Relaxed crystal structures

Ag2HgGeTe3Se (Cm), relaxed in r2SCAN+rVV10:
{"group": "Cm", "cell": {"a": 8.814, "b": 8.83, "c": 7.515, "beta": 125.11}, "sites": [["Ag", "4b", 0, 0.2282, 0], ["Hg", "2a", 0.5667, 0, 0.4969], ["Ge", "2a", 0.0344, 0, 0.4705], ["Te", "2a", 0.6693, 0, 0.2061], ["Te", "4b", 0.1261, 0.2315, 0.7309], ["Se", "2a", 0.1574, 0, 0.2616]]}

LiBaAgGeS4 (P-421m), relaxed in r2SCAN+rVV10:
{"group": "P-42_1m", "cell": {"a": 6.717, "c": 8.061}, "sites": [["Ag", "2a", 0, 0, 0], ["Li", "2b", 0, 0, 0.5], ["Ba", "2c", 0, 0.5, 0.7566], ["Ge", "2c", 0, 0.5, 0.2657], ["S", "4e", 0.189, 0.689, 0.1029], ["S", "4e", 0.3065, 0.8065, 0.5823]]}

BaAgCuGeS4 (I-4), relaxed in r2SCAN+rVV10:
{"group": "I-4", "cell": {"a": 6.574, "c": 8.172}, "sites": [["Ba", "2a", 0, 0, 0], ["Ge", "2b", 0, 0, 0.5], ["Ag", "2c", 0, 0.5, 0.25], ["Cu", "2d", 0, 0.5, 0.75], ["S", "8g", 0.2104, 0.1761, 0.3419]]}

SrAgCuGeS4 (I-4), relaxed in r2SCAN+rVV10:
{"group": "I-4", "cell": {"a": 6.537, "c": 7.842}, "sites": [["Sr", "2a", 0, 0, 0], ["Ge", "2b", 0, 0, 0.5], ["Ag", "2c", 0, 0.5, 0.25], ["Cu", "2d", 0, 0.5, 0.75], ["S", "8g", 0.213, 0.1808, 0.3399]]}

NaAgGeS3 (Cc), relaxed in r2SCAN+rVV10:
{"group": "Cc", "cell": {"a": 6.401, "b": 12.877, "c": 6.362, "beta": 88}, "sites": [["Na", "4a", 0, 0.108, 0], ["Ag", "4a", -0.0204, 0.2675, 0.588], ["Ge", "4a", -0.0096, 0.4215, 0.0976], ["S", "4a", 0.3486, 0.0626, 0.2711], ["S", "4a", 0.3237, 0.4184, 0.1072], ["S", "4a", 0.3372, 0.219, 0.7189]]}

NaAgGeSeS2 (Cc), relaxed in r2SCAN+rVV10:
{"group": "Cc", "cell": {"a": 6.422, "b": 12.842, "c": 6.646, "beta": 88.33}, "sites": [["Na", "4a", 0, 0.1108, 0], ["Ag", "4a", -0.0066, 0.2612, 0.5956], ["Ge", "4a", -0.0014, 0.4189, 0.122], ["Se", "4a", 0.3436, 0.068, 0.2921], ["S", "4a", 0.3314, 0.422, 0.1277], ["S", "4a", 0.3506, 0.223, 0.7403]]}

AgCuGeS3 (Cc), relaxed in r2SCAN+rVV10:
{"group": "Cc", "cell": {"a": 6.647, "b": 11.553, "c": 6.667, "beta": 111.56}, "sites": [["Cu", "4a", 0, 0.0867, 0], ["Ag", "4a", -0.0116, 0.2499, 0.5103], ["Ge", "4a", 0.0204, 0.4173, 0.0284], ["S", "4a", 0.3693, 0.0691, 0.1507], ["S", "4a", 0.3746, 0.4334, 0.1362], ["S", "4a", 0.3985, 0.2447, 0.6074]]}

Ag6Ge2SiS9 (Cc), relaxed in r2SCAN+rVV10:
{"group": "Cc", "cell": {"a": 18.886, "b": 12.407, "c": 6.374, "beta": 92.33}, "sites": [["Ag", "4a", 0, 0.1278, 0], ["Ag", "4a", 0.3309, 0.127, -0.0005], ["Ag", "4a", 0.6634, 0.1273, 0.0008], ["Ag", "4a", 0.0266, 0.2697, 0.6429], ["Ag", "4a", 0.3652, 0.2641, 0.6436], ["Ag", "4a", 0.6973, 0.264, 0.6432], ["Si", "4a", 0.0311, 0.4268, 0.1249], ["Ge", "4a", 0.3635, 0.4252, 0.1166], ["Ge", "4a", 0.6955, 0.4247, 0.1187], ["S", "4a", 0.1431, 0.0638, 0.2915], ["S", "4a", 0.4812, 0.0555, 0.3087], ["S", "4a", 0.8108, 0.0639, 0.2896], ["S", "4a", 0.1412, 0.4326, 0.1269], ["S", "4a", 0.4785, 0.4312, 0.1242], ["S", "4a", 0.8105, 0.4317, 0.1254], ["S", "4a", 0.1565, 0.2259, 0.7531], ["S", "4a", 0.4939, 0.22, 0.7452], ["S", "4a", 0.8257, 0.226, 0.7518]]}

Ag2GeS3 (Cc), relaxed in HSEsol:
{"group": "Cc", "cell": {"a": 6.504, "b": 12.275, "c": 6.423, "beta": 95.91}, "sites": [["Ag", "4a", 0, 0.1234, 0], ["Ag", "4a", 0.1075, 0.2598, 0.6277], ["Ge", "4a", 0.1023, 0.4247, 0.1032], ["S", "4a", 0.4565, 0.0658, 0.267], ["S", "4a", 0.437, 0.4299, 0.1276], ["S", "4a", 0.4855, 0.2243, 0.7348]]}

Ag2GeS3 (Pnnm), relaxed in r2SCAN+rVV10:
{"group": "Pnnm", "cell": {"a": 6.496, "b": 6.679, "c": 11.966}, "sites": [["Ag", "8h", 0.2413, 0.0835, 0.1713], ["Ge", "4g", 0.2085, 0.6282, 0], ["S", "4g", 0.1331, 0.2884, 0], ["S", "8h", 0.1354, 0.2355, 0.3503]]}

Ag2GeS3 (P21/c), relaxed in r2SCAN+rVV10:
{"group": "P2_1/c", "cell": {"a": 6.703, "b": 6.71, "c": 13.915, "beta": 120.62}, "sites": [["Ag", "4e", 0.2714, 0.8904, 0.376], ["Ag", "4e", 0.6774, 0.8545, 0.2383], ["Ge", "4e", -0.0113, 0.8444, 0.0819], ["S", "4e", 0.0047, 0.1852, 0.0805], ["S", "4e", 0.3031, 0.7252, 0.2248], ["S", "4e", 0.662, 0.7448, 0.0622]]}
